Relaxed structures: I4/mmm Ba2SnO4(001) on F-43m SiC(110)

3 cells of Ba2SnO4(001) on 4 of SiC(110), with [1-10] along [1-10]; the film is strained by +5.0% and −1.0% in the plane and −1.1% along its normal. The learned potential PET-MAD placed the film on the substrate, for up to three pairs of terminations. DFT then relaxed up to 6 Å on each side of the interface, with the rest of the substrate held and the rest of the film rigid, and the same atoms of each slab alone.

The interface (18 Ba, 48 C, 36 O, 48 Si and 9 Sn atoms), relaxed in r2SCAN+rVV10:
159
Lattice="-6.1523 0 0 -3.0762 -8.7007 0 0 0 50.4" pbc="T T F"
C -6.155 -7.572 6.808
C -3.079 -7.572 6.808
C -6.155 -3.221 6.808
C -3.079 -3.221 6.808
Si -7.694 -6.748 7.046
Si -4.618 -6.748 7.046
Si -4.618 -2.398 7.046
Si -1.542 -2.398 7.046
Si -6.154 -8.698 8.277
Si -3.077 -8.698 8.277
C -7.692 -5.41 8.315
C -4.616 -5.41 8.315
Si -6.153 -4.348 8.277
Si -3.077 -4.348 8.277
C -4.616 -1.059 8.315
C -1.54 -1.059 8.315
C -6.154 -7.616 9.859
C -3.078 -7.616 9.859
Si -7.692 -6.528 9.886
Si -4.616 -6.528 9.886
C -6.154 -3.266 9.859
C -3.078 -3.266 9.859
Si -4.616 -2.178 9.886
Si -1.539 -2.178 9.886
Si -6.153 -8.698 11.4
Si -3.077 -8.698 11.4
C -7.692 -5.434 11.404
C -4.616 -5.434 11.404
Si -6.153 -4.348 11.4
Si -3.077 -4.348 11.4
C -4.616 -1.084 11.404
C -1.54 -1.084 11.404
C -6.152 -7.613 12.939
C -3.076 -7.613 12.939
Si -7.69 -6.526 12.939
Si -4.614 -6.526 12.939
C -6.152 -3.263 12.939
C -3.076 -3.263 12.939
Si -4.614 -2.175 12.939
Si -1.538 -2.175 12.939
C -7.69 -5.438 14.477
C -4.614 -5.438 14.477
Si -6.152 -4.35 14.477
Si -3.076 -4.35 14.477
C -4.614 -1.088 14.477
C -1.538 -1.088 14.477
Si -3.076 0 14.477
Si 0 0 14.477
C -6.152 -7.613 16.015
C -3.076 -7.613 16.015
Si -7.69 -6.526 16.015
Si -4.614 -6.526 16.015
C -6.152 -3.263 16.015
C -3.076 -3.263 16.015
Si -4.614 -2.175 16.015
Si -1.538 -2.175 16.015
C -7.69 -5.438 17.553
C -4.614 -5.438 17.553
Si -6.152 -4.35 17.553
Si -3.076 -4.35 17.553
C -4.614 -1.088 17.553
C -1.538 -1.088 17.553
Si -3.076 0 17.553
Si 0 0 17.553
C -6.153 -7.612 19.095
C -3.077 -7.609 19.086
Si -7.691 -6.522 19.098
Si -4.616 -6.522 19.097
C -6.153 -3.255 19.082
C -3.076 -3.266 19.104
Si -4.608 -2.175 19.093
Si -1.545 -2.172 19.097
Si -6.151 -8.696 20.647
C -7.695 -5.441 20.632
C -4.614 -5.438 20.629
Si -6.155 -4.357 20.596
C -4.612 -1.093 20.627
C -1.542 -1.095 20.632
Si -6.155 -0.012 20.601
Si -3.076 -4.348 20.665
C -6.153 -7.586 22.178
C -3.082 -7.58 22.167
Si -7.689 -6.52 22.211
Si -4.618 -6.507 22.216
C -3.075 -3.267 22.233
C -6.16 -3.239 22.16
Si -4.591 -2.19 22.201
Si -1.567 -2.178 22.213
Si -6.175 -4.626 23.356
Si -6.192 -0.255 23.38
C -4.602 -0.994 23.608
Si -6.141 -8.662 23.738
C -7.701 -5.44 23.722
C -4.603 -5.386 23.695
C -1.571 -1.054 23.677
Si -3.053 -4.387 23.814
O -6.159 -7.953 25.216
O -3.055 -3.701 25.317
Ba -8.435 -7.23 26.119
Ba -5.433 -3.993 26.361
Ba -2.409 -1.453 26.389
O -5.629 -1.33 26.533
O -7.082 -5.682 28.104
O -4.011 -5.681 28.159
O -7.061 -8.54 28.493
Sn -5.544 -7.109 28.519
Sn -2.467 -4.272 28.53
O -7.112 -2.827 28.546
O -3.982 -2.821 28.497
Sn -5.554 -1.292 28.482
O -4.057 -8.553 28.572
Ba -8.614 -7.145 30.349
Ba -2.496 -1.332 30.335
Ba -5.543 -4.207 30.358
O -5.597 -6.959 30.541
O -5.51 -1.324 30.527
O -2.481 -4.397 30.55
O -8.627 -7.128 32.982
O -5.551 -4.228 32.982
O -2.475 -1.327 32.982
Ba -5.551 -7.125 33.122
Ba -2.475 -4.225 33.122
Ba -5.551 -1.325 33.122
O -7.09 -8.577 35.034
O -4.011 -8.577 35.034
Sn -8.627 -7.127 35.034
O -7.088 -5.677 35.034
O -4.013 -5.677 35.034
Sn -5.551 -4.226 35.034
O -7.09 -2.777 35.034
O -4.011 -2.776 35.034
Sn -2.475 -1.326 35.034
Ba -5.55 -7.126 36.946
Ba -2.474 -4.225 36.946
Ba -5.55 -1.325 36.946
O -8.628 -7.127 37.087
O -5.552 -4.227 37.087
O -2.476 -1.327 37.087
O -5.549 -7.124 39.539
O -2.473 -4.224 39.539
O -5.549 -1.323 39.539
Ba -8.631 -7.126 39.681
Ba -5.555 -4.226 39.681
Ba -2.479 -1.326 39.681
O -7.088 -8.576 41.588
O -4.012 -8.579 41.587
Sn -5.548 -7.126 41.59
O -7.088 -5.679 41.587
O -4.012 -5.676 41.588
Sn -2.472 -4.226 41.59
O -7.088 -2.776 41.588
O -4.012 -2.779 41.587
Sn -5.548 -1.326 41.59
Ba -8.621 -7.126 43.491
Ba -5.545 -4.226 43.491
Ba -2.469 -1.326 43.491
O -5.553 -7.127 43.613
O -2.477 -4.227 43.613
O -5.553 -1.327 43.613

The strained slab of I4/mmm Ba2SnO4(001) alone (18 Ba, 36 O and 9 Sn atoms), relaxed in r2SCAN+rVV10:
63
Lattice="-6.1523 0 0 -3.0762 -8.7007 0 0 0 30.24" pbc="T T F"
O -5.561 -7.12 6.534
O -2.485 -4.219 6.534
O -5.561 -1.319 6.534
Ba -8.638 -7.118 6.672
Ba -5.562 -4.218 6.672
Ba -2.486 -1.317 6.672
O -7.1 -8.569 8.56
O -4.024 -8.569 8.56
Sn -5.562 -7.119 8.555
O -7.1 -5.669 8.56
O -4.024 -5.669 8.56
Sn -2.486 -4.218 8.555
O -7.1 -2.768 8.56
O -4.024 -2.768 8.56
Sn -5.562 -1.318 8.555
Ba -8.638 -7.119 10.472
Ba -5.562 -4.218 10.472
Ba -2.486 -1.318 10.472
O -5.561 -7.119 10.606
O -2.485 -4.219 10.606
O -5.561 -1.319 10.606
O -8.637 -7.121 13.069
O -5.561 -4.22 13.069
O -2.485 -1.32 13.069
Ba -5.562 -7.118 13.209
Ba -2.486 -4.218 13.209
Ba -5.562 -1.318 13.209
O -7.1 -8.57 15.121
O -4.022 -8.57 15.121
Sn -8.637 -7.119 15.121
O -7.098 -5.669 15.121
O -4.024 -5.67 15.121
Sn -5.561 -4.219 15.121
O -7.1 -2.769 15.121
O -4.022 -2.769 15.121
Sn -2.485 -1.319 15.121
Ba -5.561 -7.118 17.033
Ba -2.484 -4.218 17.033
Ba -5.561 -1.318 17.033
O -8.638 -7.12 17.174
O -5.562 -4.22 17.174
O -2.486 -1.319 17.174
O -5.56 -7.117 19.625
O -2.484 -4.216 19.625
O -5.56 -1.316 19.625
Ba -8.642 -7.119 19.768
Ba -5.566 -4.219 19.768
Ba -2.49 -1.319 19.768
O -7.099 -8.569 21.675
O -4.023 -8.572 21.674
Sn -5.558 -7.119 21.677
O -7.099 -5.672 21.674
O -4.022 -5.669 21.675
Sn -2.482 -4.219 21.677
O -7.099 -2.769 21.675
O -4.023 -2.772 21.674
Sn -5.558 -1.319 21.677
Ba -8.632 -7.119 23.578
Ba -5.555 -4.219 23.578
Ba -2.479 -1.319 23.578
O -5.563 -7.12 23.7
O -2.487 -4.22 23.7
O -5.563 -1.319 23.7
